Relaxed structures from a DFT study of interstitial H in amorphous Ga-Zn oxide (Ga:Zn = 1:1)

They can include metastable forms and reference structures, such as a clean host or a free molecule. Learned potentials proposed many of the starting structures, and made any amorphous part.

A periodic cell (Ga36HO90Zn36, charge +1), relaxed in r2SCAN:
163
Lattice="12.5286 0 0 0 12.5286 0 0 0 12.5286" pbc="T T T"
O 8.819 10.023 0.016
Zn 9.086 4.533 0.116
O 2.355 2.536 0.288
O 1.545 8.713 0.338
Ga 2.83 7.333 0.437
O 4.397 0.508 0.485
O 7.404 1.067 0.494
Ga 11.761 3.017 0.537
O 9.899 2.801 0.619
O 3.366 5.384 0.596
O 4.345 8.452 0.768
O 12.46 4.756 1.044
O 12.076 10.483 1.024
O 5.604 3.797 1.11
O 11.39 7.611 1.11
Ga 6.878 6.471 1.442
Ga 0.254 8.818 1.613
Ga 7.875 9.762 1.581
O 7.94 7.921 1.68
Zn 9.058 1.422 1.769
Zn 6.269 2.181 1.785
O 8.401 5.37 1.777
Zn 11.98 12.287 1.843
O 12.342 1.924 1.882
Zn 9.716 7.167 2.026
Ga 4.364 9.638 2.15
O 6.116 10.284 2.068
O 10.016 12.382 2.092
Ga 4.274 4.652 2.15
O 1.894 6.927 2.169
Zn 1.74 2.253 2.309
Ga 1.174 5.263 2.401
O 3.236 11.011 2.429
Zn 4.174 0.156 2.454
O 5.457 6.231 2.584
O 2.524 4.077 2.763
O 6.017 0.642 2.992
O 7.931 2.549 3.025
O 8.568 10.221 3.23
O 3.083 1.407 3.392
Ga 8.532 4.301 3.357
O 0.672 9.09 3.407
Zn 11.248 2.678 3.456
O 0.482 12.229 3.467
O 5.088 3.726 3.681
O 10.311 4.292 3.653
O 3.985 8.649 3.738
Zn 1.76 10.863 3.683
Zn 6.639 11.237 3.672
O 10.287 7.516 3.83
Ga 9.659 11.764 3.805
Ga 5.405 7.478 3.944
Zn 2.053 7.747 3.94
O 0.462 5.4 4.125
Ga 7.026 1.475 4.391
Zn 8.741 8.6 4.447
O 10.584 1.006 4.5
O 0.4 2.506 4.504
Zn 11.57 8.948 4.479
Ga 3.92 2.515 4.554
Zn 11.117 5.881 4.625
O 6.797 8.379 4.623
O 7.617 5.219 4.676
O 7.976 12.348 4.683
Ga 12.444 0.743 4.821
O 10.63 10.592 4.862
Ga 5.836 4.818 4.964
Ga 1.197 4.024 5.162
O 4.727 6.298 5.195
O 5.425 11.03 5.381
O 5.336 1.62 5.456
Zn 3.941 9.647 5.514
O 2.337 10.605 5.521
O 2.926 3.618 5.596
O 7.835 2.353 5.88
O 2.27 7.651 5.887
H 6.044 10.572 5.993
Zn 9.634 1.711 6.11
O 11.945 7.939 6.149
Zn 4.662 0.026 6.449
Zn 8.554 5.839 6.387
O 8.929 7.891 6.398
O 0.036 0.022 6.516
O 10.479 5.53 6.468
O 5.61 4.047 6.58
Zn 6.858 8.172 6.558
Zn 10.966 11.194 6.632
Zn 7.81 11.935 6.605
Ga 3.785 6.946 6.67
O 2.87 0.479 6.845
O 0.844 4.447 6.935
Ga 1.617 11.53 6.946
Ga 6.352 2.382 7.019
O 4.736 8.534 6.984
O 10.957 2.62 7.122
Ga 0.974 8.326 7.076
O 9.552 12.512 7.192
Ga 11.564 4.32 7.33
Ga 10.524 7.933 7.326
O 7.169 10.085 7.277
O 6.893 6.37 7.399
Zn 2.804 4.071 7.498
O 0.487 10.09 7.492
O 6.393 0.502 7.577
Zn 11.918 1.244 7.983
O 3.825 5.7 7.999
O 10.34 9.82 7.952
Ga 5.666 5.082 8.143
O 3.765 2.605 8.382
Ga 2.484 1.256 8.524
Ga 8.584 9.863 8.472
Zn 5.315 9.332 8.62
O 1.382 7.689 8.721
O 6.373 3.213 8.773
O 4.84 11.205 8.864
O 1.798 11.927 8.858
O 0.88 2.041 9.005
O 10.924 7.332 9.018
Zn 9.507 0.291 9.136
O 8.892 5.273 9.075
Zn 12.039 10.648 9.097
O 11.701 4.52 9.185
Ga 6.411 12.166 9.25
Zn 7.681 6.784 9.252
O 11.437 12.481 9.44
Zn 8.204 3.557 9.514
O 8.086 11.387 9.539
O 8.233 8.55 9.687
Ga 4.932 2.334 9.807
O 6.024 5.752 9.846
Ga 10.484 5.752 9.833
Ga 3.297 11.544 9.835
O 9.097 1.925 9.929
Zn 2.049 6.336 9.904
Ga 0.461 3.547 10.033
Zn 12.469 8.105 10.037
O 3.416 0.904 10.317
O 2.021 4.409 10.387
O 5.61 8.661 10.374
O 6.098 0.987 10.48
Zn 0.054 0.72 10.776
O 12.045 9.83 10.846
Ga 5.145 6.972 10.904
O 4.611 3.59 11.107
O 0.418 6.592 11.131
O 3.358 7.063 11.138
Zn 7.565 9.772 11.062
O 3.012 10.492 11.219
O 12.21 2.575 11.373
O 7.701 3.779 11.513
Zn 8.441 1.896 11.651
O 10.336 5.644 11.687
O 6.131 10.95 11.663
Zn 4.623 9.69 11.784
Ga 2.97 4.029 11.933
Ga 6.052 4.396 11.921
Zn 1.185 10.45 11.982
Ga 2.796 0.885 12.134
O 1.2 12.477 12.096
Ga 6.007 0.135 12.204
O 6.2 6.228 12.3
Zn 10.69 9.992 12.29
Ga 11.899 6.226 12.514

A periodic cell (Ga36HO90Zn36, charge +1), relaxed in HSE06:
163
Lattice="12.5286 0 0 0 12.5286 0 0 0 12.5286" pbc="T T T"
O 8.826 10.026 0.022
Zn 9.087 4.537 0.117
O 2.367 2.529 0.272
O 1.545 8.705 0.351
O 4.398 0.499 0.471
O 7.399 1.065 0.478
Ga 11.76 3.022 0.542
Ga 2.836 7.335 0.452
O 9.899 2.795 0.614
O 3.368 5.379 0.597
O 4.338 8.461 0.776
O 12.461 4.76 1.049
O 12.076 10.482 1.024
O 5.589 3.779 1.111
O 11.397 7.606 1.119
Ga 6.882 6.474 1.434
Ga 0.251 8.824 1.613
Ga 7.877 9.758 1.581
O 7.948 7.919 1.658
Zn 9.044 1.413 1.761
Zn 6.274 2.168 1.779
O 8.391 5.367 1.774
O 12.346 1.938 1.886
Zn 11.974 12.278 1.864
Zn 9.719 7.178 2.033
Ga 4.277 4.657 2.145
O 6.123 10.268 2.077
O 10.016 12.387 2.108
O 1.909 6.916 2.179
Ga 4.372 9.636 2.159
Zn 1.756 2.263 2.28
Zn 4.174 0.157 2.442
Ga 1.178 5.261 2.406
O 3.252 11.005 2.449
O 5.465 6.237 2.575
O 2.529 4.078 2.748
O 6.017 0.637 2.995
O 7.925 2.546 3.024
O 8.565 10.222 3.226
Ga 8.526 4.296 3.348
O 3.091 1.417 3.374
O 0.672 9.087 3.404
Zn 11.261 2.678 3.47
O 0.48 12.224 3.479
O 10.302 4.284 3.628
O 5.086 3.744 3.678
O 4 8.646 3.744
Zn 1.766 10.867 3.693
Zn 6.643 11.234 3.674
O 10.289 7.515 3.836
Ga 9.654 11.761 3.81
Ga 5.414 7.472 3.94
Zn 2.065 7.761 3.938
O 0.457 5.374 4.121
Ga 7.025 1.473 4.387
O 10.585 1.001 4.506
O 0.391 2.494 4.531
Ga 3.919 2.528 4.532
Zn 8.749 8.608 4.457
Zn 11.578 8.94 4.489
Zn 11.109 5.862 4.615
O 6.809 8.356 4.618
O 7.618 5.203 4.672
O 7.979 12.352 4.674
Ga 12.439 0.736 4.827
O 10.619 10.582 4.861
Ga 5.84 4.819 4.965
Ga 1.19 4.012 5.167
O 4.737 6.3 5.191
O 5.332 1.635 5.441
O 5.431 11.032 5.389
Zn 3.954 9.652 5.514
O 2.35 10.612 5.531
O 2.923 3.618 5.578
O 7.83 2.336 5.88
O 2.272 7.655 5.893
H 6.048 10.59 6.012
Zn 9.639 1.712 6.117
O 11.945 7.951 6.172
Zn 4.65 0.044 6.421
Zn 8.563 5.847 6.378
O 8.941 7.893 6.41
O 0.032 0.01 6.518
O 10.481 5.498 6.452
O 5.619 4.051 6.577
Zn 6.861 8.18 6.554
Zn 10.945 11.203 6.626
Zn 7.803 11.956 6.598
Ga 3.79 6.949 6.658
O 2.864 0.476 6.859
O 0.843 4.427 6.936
Ga 6.349 2.386 7.01
O 4.739 8.53 6.988
Ga 1.616 11.527 6.95
O 10.955 2.615 7.142
Ga 0.979 8.323 7.087
O 7.185 10.102 7.242
O 9.543 12.517 7.196
Ga 11.566 4.312 7.334
Ga 10.525 7.965 7.34
O 6.904 6.373 7.395
Zn 2.822 4.071 7.478
O 0.503 10.085 7.506
O 6.371 0.51 7.566
Zn 11.93 1.24 7.984
O 3.838 5.698 7.973
O 10.333 9.835 7.959
Ga 5.673 5.094 8.133
O 3.755 2.604 8.39
Ga 2.482 1.254 8.531
Ga 8.57 9.875 8.456
Zn 5.268 9.315 8.642
O 1.377 7.682 8.727
O 6.368 3.215 8.761
O 4.836 11.193 8.875
O 1.798 11.927 8.857
O 0.882 2.037 9.023
O 10.907 7.335 9.021
Zn 9.504 0.291 9.141
O 8.895 5.274 9.098
Zn 12.053 10.668 9.102
O 11.707 4.528 9.185
Ga 6.396 12.17 9.23
Zn 7.684 6.784 9.251
O 11.433 12.489 9.446
Zn 8.191 3.559 9.521
O 8.066 11.392 9.523
O 8.205 8.569 9.666
Ga 4.936 2.345 9.797
O 6.019 5.761 9.835
Ga 10.489 5.752 9.838
Ga 3.291 11.544 9.834
O 9.075 1.92 9.926
Zn 2.034 6.347 9.936
Ga 0.459 3.55 10.037
Zn 12.457 8.101 10.033
O 3.413 0.896 10.309
O 2.011 4.413 10.404
O 5.593 8.645 10.382
O 6.077 0.98 10.464
Zn 0.061 0.737 10.774
O 12.05 9.83 10.84
Ga 5.141 6.959 10.909
O 4.614 3.591 11.103
O 0.397 6.594 11.135
Zn 7.581 9.796 11.058
O 3.359 7.054 11.157
O 3.014 10.485 11.207
O 12.208 2.587 11.38
O 7.696 3.783 11.523
Zn 8.465 1.918 11.664
O 10.34 5.644 11.692
O 6.136 10.946 11.677
Zn 4.624 9.688 11.782
Ga 2.975 4.029 11.931
Ga 6.047 4.383 11.937
Zn 1.193 10.441 11.977
Ga 2.803 0.88 12.121
O 1.212 12.475 12.079
Ga 6.006 0.135 12.185
O 6.195 6.213 12.3
Zn 10.698 9.999 12.283
Ga 11.896 6.225 12.523

A periodic cell (Ga36HO90Zn36, charge -1), relaxed in r2SCAN:
163
Lattice="12.5286 0 0 0 12.5286 0 0 0 12.5286" pbc="T T T"
Ga 11.961 6.232 0.001
O 8.851 10.021 0.039
Zn 9.13 4.476 0.131
O 2.357 2.571 0.28
O 1.534 8.701 0.316
Ga 2.844 7.353 0.414
O 4.323 0.493 0.474
O 7.383 1.089 0.5
Ga 11.825 3.044 0.581
O 3.366 5.438 0.58
O 9.998 2.884 0.795
O 4.331 8.493 0.751
O 12.095 10.505 0.979
O 5.681 3.965 1.064
O 0.002 4.784 1.092
O 11.424 7.625 1.114
Ga 6.924 6.461 1.477
Ga 0.267 8.855 1.61
Ga 7.885 9.769 1.589
Zn 9.048 1.425 1.695
O 7.98 7.921 1.705
Zn 6.302 2.352 1.76
O 8.442 5.368 1.8
O 12.387 1.888 1.89
Zn 11.941 12.276 1.867
Zn 9.75 7.165 2.04
Ga 4.321 4.735 2.129
Ga 4.398 9.668 2.14
O 9.982 12.37 2.092
O 1.943 6.952 2.225
O 6.157 10.262 2.179
Zn 1.763 2.26 2.293
O 3.221 11.02 2.364
Zn 4.197 0.143 2.45
Ga 1.233 5.281 2.473
O 5.477 6.304 2.602
O 2.593 4.075 2.722
O 5.91 0.864 2.881
O 7.956 2.543 3.007
O 8.626 10.13 3.241
O 3.042 1.368 3.403
Zn 11.198 2.633 3.436
Ga 8.546 4.271 3.377
O 0.693 9.165 3.394
O 0.404 12.168 3.516
O 5.107 3.794 3.668
O 10.316 4.268 3.714
O 4.057 8.718 3.739
Zn 1.815 10.931 3.687
O 10.365 7.488 3.842
Ga 9.58 11.749 3.804
Zn 2.145 7.886 3.919
Ga 5.437 7.526 3.986
Zn 6.661 10.655 4.031
O 0.48 5.331 4.173
Ga 6.947 1.377 4.326
O 10.493 0.97 4.519
O 0.323 2.452 4.518
Ga 3.915 2.562 4.463
Zn 8.843 8.573 4.511
Zn 11.621 8.96 4.5
Zn 11.147 5.84 4.645
O 6.833 8.489 4.65
O 7.876 12.258 4.619
O 7.633 5.232 4.686
Ga 12.351 0.709 4.843
O 10.595 10.561 4.854
Ga 5.855 4.829 5.005
Ga 1.136 3.933 5.242
O 4.835 6.358 5.264
O 5.219 1.581 5.434
O 2.893 3.573 5.55
O 2.578 10.965 5.497
O 5.425 11.085 5.472
Zn 4.03 9.651 5.67
O 7.7 2.332 5.796
O 2.398 8.168 5.823
Zn 4.121 12.481 5.806
Zn 9.433 1.557 6.134
O 11.993 7.956 6.176
H 2.409 5.828 6.414
Zn 8.572 5.831 6.398
O 8.964 7.872 6.411
O 10.484 5.511 6.489
Zn 7.263 11.721 6.505
O 12.393 12.51 6.543
O 5.551 4.048 6.609
Zn 6.793 8.132 6.601
Zn 10.737 11.232 6.615
O 2.582 0.738 6.693
Ga 3.628 6.851 6.684
Ga 1.553 11.63 6.924
Ga 6.231 2.321 6.988
O 0.714 4.161 7.001
Ga 1.037 8.387 7.07
O 4.731 8.401 7.079
O 9.226 12.353 7.147
O 10.704 2.538 7.215
Ga 10.561 7.912 7.342
Zn 3.008 4.185 7.383
Ga 11.445 4.206 7.358
O 6.969 6.333 7.47
O 7.135 9.924 7.475
O 0.58 10.126 7.515
O 6.443 0.582 7.676
Zn 11.878 1.272 7.986
O 10.354 9.807 7.974
Ga 5.737 5.069 8.228
O 3.966 5.725 8.252
Ga 2.456 1.353 8.442
O 3.786 2.636 8.371
Zn 5.393 9.382 8.585
Ga 8.608 9.863 8.57
O 1.441 7.65 8.681
O 6.383 3.232 8.793
O 1.901 12.016 8.788
Zn 9.438 0.28 9.026
O 10.995 7.324 9.028
O 4.914 11.211 9.023
O 0.829 2.004 9.073
O 8.954 5.284 9.107
Zn 11.986 10.627 9.056
O 11.661 4.47 9.206
Zn 7.767 6.809 9.301
Ga 6.449 12.227 9.271
O 11.382 12.463 9.412
Zn 8.265 3.563 9.465
O 8.071 11.366 9.656
Ga 4.925 2.342 9.824
Zn 2.251 6.295 9.781
O 8.369 8.532 9.811
Ga 3.328 11.62 9.836
O 9.069 1.893 9.892
Ga 10.541 5.766 9.879
Ga 0.478 3.574 10.039
O 6.146 5.739 9.967
Zn 0.053 8.065 10.039
O 3.438 0.972 10.32
O 2.057 4.402 10.377
O 5.691 8.72 10.389
O 6.128 1.006 10.574
Zn 0.011 0.765 10.729
O 12.07 9.799 10.81
Ga 5.214 7.043 10.912
O 4.643 3.613 11.125
O 0.48 6.54 11.125
O 3.417 7.108 11.111
Zn 7.544 9.77 11.111
O 2.984 10.516 11.177
O 12.221 2.62 11.401
Zn 8.114 1.795 11.453
O 7.74 3.774 11.503
O 10.376 5.652 11.731
Zn 4.592 9.718 11.749
Ga 6.112 4.521 11.809
Ga 2.998 4.058 11.931
O 6.149 10.901 11.9
Zn 1.177 10.469 11.952
O 1.179 12.503 12.025
Ga 2.761 0.92 12.106
Zn 10.706 9.964 12.248
Ga 5.963 0.107 12.306
O 6.244 6.327 12.333

A periodic cell (Ga36HO90Zn36, charge -1), relaxed in HSE06:
163
Lattice="12.5286 0 0 0 12.5286 0 0 0 12.5286" pbc="T T T"
Ga 11.955 6.228 0.006
O 8.848 10.028 0.049
Zn 9.131 4.466 0.126
O 2.369 2.564 0.267
O 1.53 8.685 0.321
Ga 2.856 7.356 0.437
O 4.318 0.482 0.465
O 7.371 1.077 0.492
Ga 11.825 3.046 0.586
O 3.365 5.434 0.585
O 10.003 2.878 0.792
O 4.324 8.506 0.76
O 12.096 10.5 0.983
O 5.666 3.951 1.06
O 0.012 4.787 1.086
O 11.431 7.616 1.121
Ga 6.925 6.462 1.466
Ga 0.266 8.854 1.609
Ga 7.891 9.761 1.597
Zn 9.04 1.417 1.677
O 7.986 7.916 1.689
Zn 6.309 2.346 1.762
O 8.432 5.363 1.791
O 12.395 1.906 1.898
Zn 11.937 12.268 1.888
Zn 9.752 7.162 2.042
Ga 4.325 4.735 2.127
O 9.984 12.374 2.104
O 1.957 6.947 2.233
Ga 4.407 9.669 2.151
O 6.165 10.254 2.175
Zn 1.779 2.271 2.274
Zn 4.191 0.155 2.443
O 3.238 11.017 2.386
Ga 1.239 5.283 2.472
O 5.486 6.303 2.596
O 2.599 4.081 2.713
O 5.909 0.863 2.888
O 7.957 2.539 3.003
O 8.627 10.126 3.243
O 3.047 1.381 3.398
Ga 8.544 4.267 3.363
O 0.694 9.16 3.389
Zn 11.211 2.639 3.451
O 0.412 12.172 3.523
O 5.105 3.799 3.667
O 10.312 4.27 3.686
O 4.068 8.71 3.74
Zn 1.822 10.936 3.698
O 10.366 7.486 3.841
Ga 9.579 11.747 3.808
Zn 2.148 7.893 3.925
Ga 5.442 7.517 3.983
Zn 6.664 10.664 4.022
O 0.481 5.315 4.164
Ga 6.952 1.372 4.324
O 10.498 0.966 4.521
O 0.315 2.449 4.546
Ga 3.92 2.565 4.461
Zn 8.841 8.564 4.509
Zn 11.623 8.957 4.502
Zn 11.145 5.826 4.636
O 6.837 8.473 4.643
O 7.879 12.255 4.614
O 7.638 5.217 4.678
Ga 12.35 0.706 4.846
O 10.598 10.563 4.849
Ga 5.862 4.825 5.001
Ga 1.141 3.931 5.245
O 4.848 6.353 5.26
O 5.223 1.585 5.43
O 2.896 3.571 5.546
O 2.582 10.966 5.511
O 5.433 11.085 5.469
Zn 4.037 9.652 5.667
O 7.704 2.313 5.793
O 2.398 8.166 5.833
Zn 4.14 12.482 5.827
Zn 9.444 1.557 6.138
O 11.992 7.974 6.19
H 2.405 5.838 6.399
Zn 8.581 5.835 6.387
O 8.974 7.873 6.412
O 10.486 5.484 6.472
Zn 7.264 11.726 6.508
O 12.402 12.507 6.541
O 5.578 4.044 6.603
Zn 6.793 8.132 6.596
Zn 10.731 11.236 6.608
O 2.6 0.725 6.72
Ga 3.641 6.849 6.68
Ga 1.559 11.631 6.932
Ga 6.24 2.318 6.98
O 0.715 4.163 6.998
Ga 1.041 8.393 7.077
O 4.738 8.402 7.071
O 9.225 12.355 7.148
O 10.713 2.536 7.224
Ga 10.559 7.941 7.345
Zn 3.013 4.19 7.381
Ga 11.451 4.203 7.357
O 6.986 6.333 7.472
O 7.138 9.923 7.475
O 0.586 10.13 7.523
O 6.425 0.581 7.676
Zn 11.897 1.272 7.981
O 10.346 9.82 7.979
Ga 5.75 5.073 8.216
O 3.992 5.723 8.221
O 3.775 2.643 8.386
Ga 2.461 1.35 8.458
Zn 5.393 9.383 8.583
Ga 8.601 9.868 8.573
O 1.421 7.662 8.69
O 6.381 3.231 8.785
O 1.894 12.014 8.796
Zn 9.438 0.28 9.03
O 10.969 7.327 9.023
O 4.905 11.209 9.022
O 0.837 2.009 9.08
O 8.961 5.283 9.13
Zn 11.993 10.652 9.056
O 11.671 4.477 9.203
Zn 7.772 6.804 9.308
Ga 6.434 12.227 9.268
O 11.379 12.478 9.411
Zn 8.259 3.567 9.468
O 8.057 11.372 9.648
Ga 4.928 2.354 9.816
Zn 2.18 6.327 9.847
O 8.354 8.542 9.809
Ga 3.321 11.613 9.834
O 9.047 1.889 9.888
Ga 10.551 5.766 9.882
Ga 0.476 3.574 10.042
O 6.143 5.736 9.963
Zn 0.012 8.081 10.026
O 3.44 0.963 10.312
O 2.038 4.417 10.403
O 5.675 8.702 10.382
O 6.115 1.005 10.568
Zn 0.012 0.777 10.73
O 12.062 9.814 10.806
Ga 5.203 7.029 10.9
O 4.641 3.614 11.123
O 0.432 6.549 11.107
O 3.413 7.103 11.132
Zn 7.548 9.782 11.115
O 2.983 10.512 11.172
Zn 8.077 1.799 11.438
O 12.222 2.627 11.406
O 7.728 3.774 11.51
O 10.377 5.647 11.733
Zn 4.589 9.705 11.739
Ga 6.103 4.516 11.817
Ga 3.001 4.058 11.934
O 6.137 10.902 11.883
Zn 1.179 10.46 11.95
O 1.186 12.502 12.012
Ga 2.764 0.915 12.093
Ga 5.953 0.1 12.298
O 6.23 6.319 12.331
Zn 10.706 9.984 12.252

A periodic cell (Ga36HO90Zn36, charge -1), relaxed in r2SCAN:
163
Lattice="12.5286 0 0 0 12.5286 0 0 0 12.5286" pbc="T T T"
Ga 11.893 6.222 -0.001
Zn 9.115 4.518 0.144
O 8.797 9.894 0.096
O 2.229 2.522 0.232
O 1.516 8.705 0.346
O 4.284 0.394 0.47
O 7.329 1.23 0.479
Ga 2.832 7.345 0.473
O 9.897 2.77 0.609
Ga 11.755 2.998 0.563
O 3.407 5.369 0.608
O 4.294 8.52 0.791
O 6.194 4.384 1.104
O 12.431 4.757 1.077
O 11.372 7.627 1.103
O 12.047 10.46 1.058
H 4.406 2.883 1.474
Ga 6.876 6.254 1.479
Ga 7.832 9.633 1.649
Zn 6.173 2.477 1.745
Ga 0.257 8.807 1.652
Zn 8.957 1.418 1.755
O 8.623 5.384 1.836
O 12.338 1.904 1.911
O 7.879 7.807 1.868
Zn 11.933 12.26 1.888
Ga 4.342 4.487 2.051
Zn 9.713 7.116 2.056
O 9.97 12.397 2.104
O 1.88 6.937 2.184
Ga 4.35 9.675 2.199
O 6.123 10.231 2.204
Zn 1.758 2.254 2.297
Ga 1.167 5.267 2.432
Zn 4.202 0.19 2.494
O 3.224 11.05 2.469
O 5.427 6.302 2.63
O 2.469 4.057 2.795
O 5.947 0.881 2.877
O 7.947 2.59 3.022
O 8.619 10.12 3.26
Ga 8.595 4.29 3.408
O 0.689 9.088 3.44
O 3.023 1.385 3.458
Zn 11.242 2.61 3.493
O 0.454 12.182 3.504
O 5.128 3.792 3.693
O 10.354 4.228 3.786
O 3.984 8.709 3.809
Zn 1.793 10.874 3.757
Ga 9.607 11.738 3.804
Ga 5.428 7.546 3.942
O 10.349 7.488 3.854
Zn 2.104 7.78 3.969
Zn 6.688 10.767 3.99
O 0.46 5.39 4.158
Ga 6.98 1.427 4.312
O 10.559 0.953 4.542
Ga 3.927 2.563 4.498
Zn 8.762 8.486 4.452
Zn 11.582 8.957 4.509
O 0.364 2.453 4.592
O 7.925 12.3 4.615
O 7.667 5.267 4.699
Zn 11.136 5.859 4.676
O 6.781 8.528 4.666
Ga 12.415 0.686 4.864
O 10.646 10.603 4.863
Ga 5.871 4.883 4.96
Ga 1.204 3.988 5.148
O 4.827 6.387 5.262
O 5.295 1.667 5.449
O 5.502 11.163 5.479
O 2.95 3.662 5.58
Zn 4.126 9.816 5.582
O 2.369 10.569 5.593
O 7.79 2.332 5.818
O 2.234 7.554 5.909
Zn 9.534 1.605 6.13
O 11.943 7.956 6.188
Zn 4.553 0.057 6.318
O 8.935 7.862 6.412
O 10.493 5.498 6.511
Zn 8.563 5.826 6.471
Zn 7.439 11.755 6.513
O 5.653 4.093 6.576
Zn 6.836 8.202 6.596
Zn 10.784 11.23 6.638
O 12.497 12.476 6.562
Ga 3.795 6.983 6.692
O 2.796 0.512 6.858
O 0.825 4.35 6.94
Ga 6.328 2.388 6.982
O 4.704 8.562 7.037
Ga 1.596 11.5 6.996
Ga 0.995 8.286 7.107
O 10.849 2.556 7.179
O 9.287 12.4 7.163
Ga 11.546 4.239 7.336
Ga 10.521 7.948 7.353
Zn 2.81 4.083 7.48
O 6.889 6.412 7.481
O 7.147 9.976 7.487
O 6.349 0.564 7.615
O 0.554 10.03 7.597
Zn 11.915 1.229 7.993
O 3.831 5.704 8.008
O 10.323 9.825 7.996
Ga 5.665 5.094 8.161
O 3.75 2.644 8.435
Ga 2.476 1.277 8.549
Zn 5.4 9.447 8.587
Ga 8.591 9.872 8.621
O 1.39 7.609 8.744
O 6.361 3.251 8.778
O 1.781 11.955 8.887
O 0.853 2.038 9.029
O 8.907 5.303 9.008
O 10.944 7.335 9.034
O 4.843 11.267 8.955
Zn 9.438 0.28 9.069
Zn 11.998 10.617 9.111
O 11.709 4.5 9.191
Zn 7.691 6.806 9.314
Ga 6.412 12.24 9.264
Zn 8.251 3.561 9.425
O 11.376 12.457 9.422
O 8.046 11.398 9.653
Ga 10.494 5.746 9.821
O 8.299 8.531 9.831
O 9.062 1.907 9.887
Ga 4.941 2.379 9.851
O 5.972 5.758 9.914
Zn 2.104 6.305 9.941
Ga 3.278 11.57 9.865
Ga 0.476 3.551 10.069
Zn 12.508 8.075 10.063
O 3.381 0.934 10.338
O 2.066 4.377 10.415
O 5.611 8.79 10.38
O 6.075 1.014 10.53
Zn 12.512 0.723 10.764
Ga 5.17 7.122 10.948
O 12.009 9.786 10.867
O 0.454 6.559 11.165
O 3.378 7.089 11.174
Zn 7.502 9.761 11.156
O 2.959 10.484 11.215
O 4.716 3.567 11.252
O 12.165 2.582 11.376
O 7.801 3.89 11.385
Zn 8.379 1.96 11.605
Ga 6.183 4.65 11.735
O 10.35 5.642 11.669
Zn 4.597 9.791 11.837
O 6.148 10.972 11.87
Ga 3.017 3.991 11.971
Zn 1.137 10.438 11.991
Ga 2.722 0.862 12.139
O 1.122 12.458 12.076
O 6.378 6.505 12.224
Ga 5.963 0.192 12.281
Zn 10.665 9.872 12.349
